Relaxed point defects in Er4Ni2CdSn (I4/mcm)

Each is one defect in a periodic cell, named by the atoms that it adds and removes. Nearby atoms may have rearranged, and its site needn't be the most stable one. Unless it was free, the lattice is the bulk crystal's, which may come from another functional.

One interstitial H atom (Cd2Er8HNi4Sn2, net moment 1 μB), relaxed in r2SCAN with the lattice free:
17
Lattice="-7.278 0.037 -0.0157 -7.2409 -7.2409 0 18.1173 18.0873 7.0088" pbc="T T T"
Ni -6.421 -4.647 0.063
Er -6.035 -2.465 1.727
Er -2.367 -1.46 1.705
Er -1.362 2.208 1.727
H 0.801 2.613 1.734
Er -4.936 1.109 1.759
Sn -3.684 3.524 3.496
Sn -0.11 7.098 3.496
Er 4.817 8.366 5.268
Er 8.49 9.406 5.253
Er 5.868 12.028 5.27
Er 9.53 13.079 5.268
Ni 8.046 11.554 6.987
Cd 7.156 14.347 6.982
Ni 9.917 15.22 6.965
Ni 13.583 17.091 6.987
Cd 10.79 17.981 6.982
